Relaxed structures from a DFT study of Lu on Hf's site in HfO2 (Pca21)

They can include metastable forms and reference structures, such as a clean host or a free molecule. Learned potentials proposed many of the starting structures, and made any amorphous part.

A periodic cell (Hf47LuO96, charge -1), relaxed in HSE06:
144
Lattice="-5.245 -10.0681 5.0615 -5.245 5.0341 -10.1229 5.245 -5.0341 -10.1229" pbc="T T T"
Hf -0.163 -1.159 -17.716
O -1.405 -4.846 -16.459
O -1.412 0.188 -16.45
O -0.715 -2.175 -15.894
Hf -2.442 -6.207 -15.179
Hf 0.174 -3.85 -15.189
Hf -2.448 -1.173 -15.178
O -3.835 -5.199 -13.93
O -1.211 -4.782 -13.925
O -3.835 -0.183 -13.915
O -1.218 0.19 -13.912
O -4.593 -7.855 -13.428
O -1.875 -7.11 -13.422
O -4.537 -2.855 -13.37
O 0.708 -2.858 -13.367
O -1.925 -2.152 -13.354
Hf -5.417 -6.212 -12.656
Hf -0.18 -6.197 -12.665
Hf -2.787 -3.858 -12.655
Lu -2.77 -8.88 -12.635
Hf 2.45 -3.858 -12.647
Hf -0.168 -1.171 -12.646
Hf -2.791 1.177 -12.644
O -4.026 -5.223 -11.394
O 1.219 -5.219 -11.381
O 3.835 -4.851 -11.39
O -1.399 -4.838 -11.389
O -4.026 -0.188 -11.384
O -1.408 0.188 -11.383
O -4.053 -10.297 -11.342
O -1.338 -9.928 -11.341
O -0.717 -7.216 -10.854
O -5.959 -7.207 -10.845
O -3.325 -2.866 -10.835
O 1.913 -2.863 -10.836
O -5.943 -2.168 -10.838
O -0.702 -2.168 -10.833
O -3.328 2.17 -10.83
O -3.358 -7.881 -10.714
Hf -2.45 -11.238 -10.118
Hf -5.066 -8.895 -10.107
Hf 0.167 -8.908 -10.127
Hf -2.45 -6.209 -10.11
Hf 2.788 -6.206 -10.118
Hf -5.074 -3.865 -10.122
Hf 0.168 -3.863 -10.119
Hf -2.452 -1.176 -10.118
Hf -5.073 1.179 -10.111
O -3.844 -5.226 -8.854
O 1.397 -5.226 -8.853
O -6.461 -4.847 -8.86
O -1.217 -4.841 -8.851
O 3.999 -4.828 -8.857
O -3.837 -0.194 -8.857
O -6.465 0.187 -8.862
O -1.216 0.186 -8.856
O -3.835 -10.26 -8.834
O -1.218 -9.872 -8.835
O -1.919 -12.24 -8.307
O -4.565 -7.917 -8.254
O 0.699 -7.896 -8.309
O -7.17 -7.203 -8.312
O -1.922 -7.19 -8.283
O 3.325 -7.202 -8.312
O -4.539 -2.866 -8.312
O 0.695 -2.869 -8.305
O -7.162 -2.171 -8.316
O -1.921 -2.172 -8.305
O -4.557 2.145 -8.281
Hf -0.176 -11.245 -7.582
Hf -2.796 -8.889 -7.582
Hf 2.448 -8.89 -7.591
Hf -5.424 -6.211 -7.58
Hf -0.17 -6.209 -7.583
Hf -8.04 -3.86 -7.592
Hf -2.796 -3.862 -7.587
Hf 2.45 -3.858 -7.588
Hf -5.417 -1.175 -7.592
Hf -0.171 -1.176 -7.589
Hf -2.795 1.173 -7.582
O -4.031 -10.257 -6.315
O 1.205 -10.245 -6.334
O -1.412 -9.874 -6.316
O -9.27 -5.214 -6.347
O -4.031 -5.226 -6.322
O 1.214 -5.22 -6.322
O -6.657 -4.844 -6.332
O -1.407 -4.841 -6.322
O -4.029 -0.197 -6.325
O -1.409 0.175 -6.327
O -0.722 -12.241 -5.791
O -3.321 -7.9 -5.758
O 1.916 -7.892 -5.781
O -5.957 -7.211 -5.78
O -0.698 -7.197 -5.768
O -8.573 -2.856 -5.79
O -3.319 -2.868 -5.778
O 1.914 -2.864 -5.772
O -5.942 -2.177 -5.799
O -0.701 -2.17 -5.774
O -3.316 2.159 -5.768
Hf 0.173 -13.929 -5.051
Hf -2.456 -11.242 -5.055
Hf -5.077 -8.89 -5.056
Hf 0.172 -8.894 -5.057
Hf -2.448 -6.207 -5.052
Hf -5.075 -3.864 -5.054
Hf 0.172 -3.858 -5.054
Hf -2.454 -1.177 -5.057
Hf -7.704 -6.198 -5.044
O -3.844 -10.258 -3.793
O -1.217 -9.876 -3.794
O -9.154 -5.288 -3.833
O -3.813 -5.218 -3.792
O -6.408 -4.905 -3.828
O -1.206 -4.846 -3.792
O -3.838 -0.189 -3.794
O -1.216 0.188 -3.795
O -1.951 -12.219 -3.234
O -4.539 -7.903 -3.247
O -7.171 -7.212 -3.238
O -1.915 -7.203 -3.239
O -4.536 -2.866 -3.246
O 0.703 -2.864 -3.239
O -1.915 -2.171 -3.249
Hf -2.793 -8.895 -2.528
Hf -5.41 -6.213 -2.517
Hf -0.164 -6.206 -2.524
Hf -2.788 -3.858 -2.525
Hf -0.169 -1.171 -2.524
O -4.028 -10.261 -1.269
O -1.409 -9.87 -1.261
O -4.002 -5.235 -1.267
O -1.396 -4.84 -1.264
O -3.323 -7.902 -0.716
O -5.953 -7.239 -0.719
O -3.33 -2.866 -0.716
O -0.705 -2.168 -0.714
Hf -2.448 -11.243 -0.002
Hf -5.073 -8.902 0.004
Hf -2.448 -6.208 0
O -3.837 -10.261 1.26
O -3.839 -5.223 1.261
O -4.541 -7.896 1.808

A periodic cell (Hf47LuO96, charge -1), relaxed in DD-r2SCAN (21.2% exact exchange):
144
Lattice="-5.2256 -10.0338 5.043 -5.2256 5.0169 -10.086 5.2256 -5.0169 -10.086" pbc="T T T"
Hf -0.163 -1.154 -17.653
O -1.393 -4.824 -16.401
O -1.4 0.193 -16.392
O -0.707 -2.161 -15.825
Hf -2.434 -6.184 -15.124
Hf 0.172 -3.839 -15.136
Hf -2.44 -1.167 -15.124
O -3.83 -5.188 -13.88
O -1.214 -4.761 -13.878
O -3.829 -0.188 -13.866
O -1.222 0.194 -13.864
O -4.584 -7.838 -13.367
O -1.878 -7.078 -13.361
O -4.528 -2.854 -13.31
O 0.699 -2.855 -13.308
O -1.925 -2.138 -13.295
Lu -2.76 -8.852 -12.593
Hf -5.396 -6.189 -12.611
Hf -0.179 -6.174 -12.62
Hf -2.777 -3.847 -12.61
Hf 2.442 -3.846 -12.603
Hf -0.167 -1.165 -12.602
Hf -2.78 1.171 -12.599
O -4.004 -5.212 -11.354
O 3.829 -4.828 -11.351
O -4.032 -10.267 -11.305
O -1.328 -9.889 -11.304
O 1.222 -5.207 -11.342
O -1.387 -4.816 -11.35
O -4.004 -0.194 -11.345
O -1.396 0.193 -11.344
O -5.931 -7.175 -10.795
O -0.707 -7.183 -10.804
O -3.307 -2.864 -10.785
O 1.912 -2.861 -10.786
O -5.915 -2.154 -10.788
O -0.694 -2.153 -10.782
O -3.31 2.155 -10.781
O -3.337 -7.864 -10.665
Hf -2.442 -11.197 -10.084
Hf -5.049 -8.868 -10.073
Hf 0.166 -8.879 -10.092
Hf -2.442 -6.186 -10.076
Hf 2.777 -6.183 -10.082
Hf -5.056 -3.854 -10.086
Hf 0.167 -3.852 -10.084
Hf -2.444 -1.17 -10.083
Hf -5.056 1.173 -10.076
O -3.828 -10.231 -8.805
O -1.222 -9.833 -8.807
O -3.838 -5.215 -8.824
O 1.384 -5.214 -8.823
O -6.445 -4.825 -8.83
O -1.221 -4.82 -8.822
O 3.977 -4.807 -8.827
O -3.831 -0.199 -8.828
O -6.449 0.192 -8.832
O -1.219 0.191 -8.826
O -1.918 -12.191 -8.266
O 0.69 -7.876 -8.268
O -7.15 -7.171 -8.271
O 3.306 -7.171 -8.272
O -4.529 -2.864 -8.271
O 0.686 -2.867 -8.264
O -7.142 -2.156 -8.275
O -1.921 -2.157 -8.265
O -4.555 -7.897 -8.215
O -1.922 -7.158 -8.242
O -4.547 2.131 -8.241
Hf -0.175 -11.204 -7.557
Hf -2.786 -8.861 -7.557
Hf 2.44 -8.862 -7.564
Hf -5.403 -6.188 -7.554
Hf -0.169 -6.186 -7.557
Hf -2.785 -3.851 -7.561
Hf -8.01 -3.849 -7.567
Hf 2.441 -3.847 -7.562
Hf -5.396 -1.169 -7.566
Hf -0.17 -1.17 -7.564
Hf -2.784 1.167 -7.556
O -4.009 -10.228 -6.295
O 1.208 -10.216 -6.313
O -1.4 -9.835 -6.296
O -9.228 -5.203 -6.325
O -4.009 -5.215 -6.302
O 1.217 -5.208 -6.301
O -6.625 -4.821 -6.312
O -1.395 -4.819 -6.301
O -4.007 -0.203 -6.305
O -1.396 0.18 -6.307
O -0.713 -12.192 -5.759
O -8.536 -2.854 -5.758
O -5.914 -2.161 -5.766
O -3.303 -7.881 -5.727
O 1.915 -7.873 -5.75
O -5.929 -7.179 -5.75
O -0.69 -7.165 -5.736
O -3.301 -2.865 -5.747
O 1.913 -2.862 -5.74
O -0.693 -2.155 -5.743
O -3.298 2.145 -5.737
Hf 0.171 -13.883 -5.034
Hf -2.448 -11.201 -5.039
Hf -5.059 -8.862 -5.04
Hf 0.17 -8.865 -5.04
Hf -7.676 -6.175 -5.027
Hf -2.44 -6.184 -5.036
Hf -5.057 -3.853 -5.037
Hf 0.17 -3.847 -5.037
Hf -2.446 -1.171 -5.04
O -3.838 -10.229 -3.782
O -1.221 -9.836 -3.783
O -9.126 -5.275 -3.821
O -3.807 -5.206 -3.78
O -6.392 -4.883 -3.816
O -1.21 -4.824 -3.781
O -3.832 -0.193 -3.783
O -1.219 0.193 -3.784
O -1.95 -12.169 -3.212
O -4.528 -7.883 -3.225
O -7.15 -7.18 -3.216
O -1.914 -7.171 -3.217
O -4.526 -2.863 -3.224
O 0.694 -2.862 -3.217
O -1.915 -2.156 -3.226
Hf -2.783 -8.867 -2.521
Hf -5.39 -6.189 -2.51
Hf -0.164 -6.182 -2.517
Hf -2.778 -3.847 -2.517
Hf -0.167 -1.165 -2.517
O -4.006 -10.232 -1.267
O -1.396 -9.831 -1.259
O -3.981 -5.222 -1.265
O -1.384 -4.818 -1.261
O -3.305 -7.883 -0.703
O -5.925 -7.207 -0.706
O -3.311 -2.863 -0.703
O -0.697 -2.154 -0.701
Hf -2.44 -11.203 -0.004
Hf -5.056 -8.873 0.002
Hf -2.44 -6.186 -0.002
O -3.831 -10.232 1.253
O -3.832 -5.211 1.255
O -4.531 -7.877 1.812

A periodic cell (Hf47LuO96, charge -1), relaxed in r2SCAN:
144
Lattice="-5.2462 -10.0603 5.0588 -5.2462 5.0301 -10.1176 5.2462 -5.0301 -10.1176" pbc="T T T"
Hf -0.164 -1.157 -17.711
O -1.403 -4.835 -16.45
O -1.409 0.195 -16.442
O -0.708 -2.167 -15.874
Hf -2.443 -6.202 -15.173
Hf 0.173 -3.849 -15.185
Hf -2.449 -1.17 -15.174
O -3.841 -5.203 -13.922
O -1.215 -4.772 -13.919
O -3.839 -0.19 -13.908
O -1.221 0.197 -13.905
O -4.601 -7.859 -13.409
O -1.888 -7.1 -13.401
O -4.547 -2.86 -13.351
O 0.7 -2.862 -13.35
O -1.934 -2.144 -13.336
Hf -5.417 -6.206 -12.653
Hf -0.181 -6.191 -12.662
Hf -2.788 -3.857 -12.652
Lu -2.774 -8.878 -12.635
Hf 2.451 -3.857 -12.645
Hf -0.169 -1.168 -12.644
Hf -2.792 1.174 -12.641
O -4.024 -5.227 -11.387
O 1.222 -5.223 -11.376
O -1.397 -4.827 -11.384
O 3.839 -4.839 -11.385
O -4.025 -0.196 -11.378
O -1.406 0.196 -11.378
O -4.051 -10.295 -11.34
O -1.34 -9.911 -11.338
O -5.952 -7.195 -10.829
O -0.708 -7.202 -10.836
O -3.318 -2.871 -10.818
O 1.921 -2.867 -10.82
O -5.937 -2.16 -10.821
O -0.695 -2.16 -10.816
O -3.322 2.162 -10.814
O -3.348 -7.884 -10.702
Hf -2.451 -11.226 -10.118
Hf -5.068 -8.891 -10.108
Hf 0.167 -8.903 -10.126
Hf -2.451 -6.203 -10.11
Hf 2.788 -6.199 -10.117
Hf -5.075 -3.864 -10.12
Hf 0.168 -3.862 -10.118
Hf -2.453 -1.174 -10.117
Hf -5.075 1.176 -10.11
O -6.466 -4.836 -8.856
O 3.998 -4.818 -8.853
O -3.841 -0.201 -8.853
O -6.469 0.194 -8.857
O -1.219 0.193 -8.852
O -3.839 -10.26 -8.832
O -1.222 -9.857 -8.832
O -3.849 -5.23 -8.849
O 1.394 -5.23 -8.849
O -1.221 -4.831 -8.848
O -1.927 -12.224 -8.292
O 0.691 -7.896 -8.293
O -7.18 -7.191 -8.297
O -1.931 -7.178 -8.268
O 3.318 -7.191 -8.297
O -4.549 -2.871 -8.296
O 0.687 -2.873 -8.29
O -7.172 -2.163 -8.3
O -1.93 -2.164 -8.29
O -4.566 2.137 -8.266
O -4.573 -7.916 -8.242
Hf -0.176 -11.234 -7.583
Hf -2.797 -8.884 -7.583
Hf 2.448 -8.886 -7.59
Hf -5.425 -6.205 -7.58
Hf -0.17 -6.202 -7.583
Hf -8.042 -3.859 -7.593
Hf -2.797 -3.861 -7.587
Hf 2.45 -3.857 -7.588
Hf -5.418 -1.172 -7.592
Hf -0.171 -1.173 -7.59
Hf -2.796 1.171 -7.582
O -4.03 -10.256 -6.313
O 1.208 -10.245 -6.33
O -1.41 -9.859 -6.314
O -9.269 -5.218 -6.343
O -4.03 -5.23 -6.319
O 1.217 -5.223 -6.319
O -6.656 -4.832 -6.33
O -1.405 -4.83 -6.319
O -4.027 -0.205 -6.322
O -1.406 0.183 -6.324
O -0.714 -12.225 -5.777
O 1.924 -7.893 -5.767
O -5.951 -7.199 -5.767
O -0.691 -7.185 -5.754
O -8.568 -2.861 -5.776
O -3.312 -2.872 -5.765
O 1.923 -2.869 -5.758
O -5.935 -2.168 -5.783
O -0.694 -2.162 -5.76
O -3.31 2.152 -5.755
O -3.315 -7.9 -5.745
Hf 0.173 -13.92 -5.053
Hf -2.457 -11.231 -5.056
Hf -5.079 -8.885 -5.058
Hf 0.171 -8.889 -5.058
Hf -2.449 -6.201 -5.054
Hf -5.077 -3.863 -5.055
Hf 0.172 -3.857 -5.055
Hf -2.455 -1.174 -5.058
Hf -7.706 -6.191 -5.045
O -3.848 -10.257 -3.792
O -1.221 -9.861 -3.793
O -9.158 -5.29 -3.83
O -3.818 -5.222 -3.79
O -6.415 -4.892 -3.825
O -1.21 -4.835 -3.791
O -3.843 -0.196 -3.793
O -1.22 0.195 -3.794
O -1.958 -12.203 -3.222
O -4.548 -7.903 -3.235
O -7.18 -7.199 -3.225
O -1.923 -7.191 -3.227
O -4.546 -2.87 -3.234
O 0.695 -2.869 -3.227
O -1.924 -2.162 -3.236
Hf -2.794 -8.89 -2.531
Hf -5.412 -6.205 -2.52
Hf -0.165 -6.199 -2.527
Hf -2.789 -3.857 -2.527
Hf -0.169 -1.168 -2.527
O -4.026 -10.26 -1.269
O -1.406 -9.855 -1.261
O -4.002 -5.238 -1.267
O -1.394 -4.829 -1.263
O -3.316 -7.903 -0.705
O -5.946 -7.225 -0.707
O -3.323 -2.87 -0.704
O -0.698 -2.16 -0.703
Hf -2.449 -11.232 -0.006
Hf -5.075 -8.896 -0.001
Hf -2.449 -6.202 -0.004
O -3.842 -10.261 1.258
O -3.843 -5.227 1.261
O -4.551 -7.897 1.818
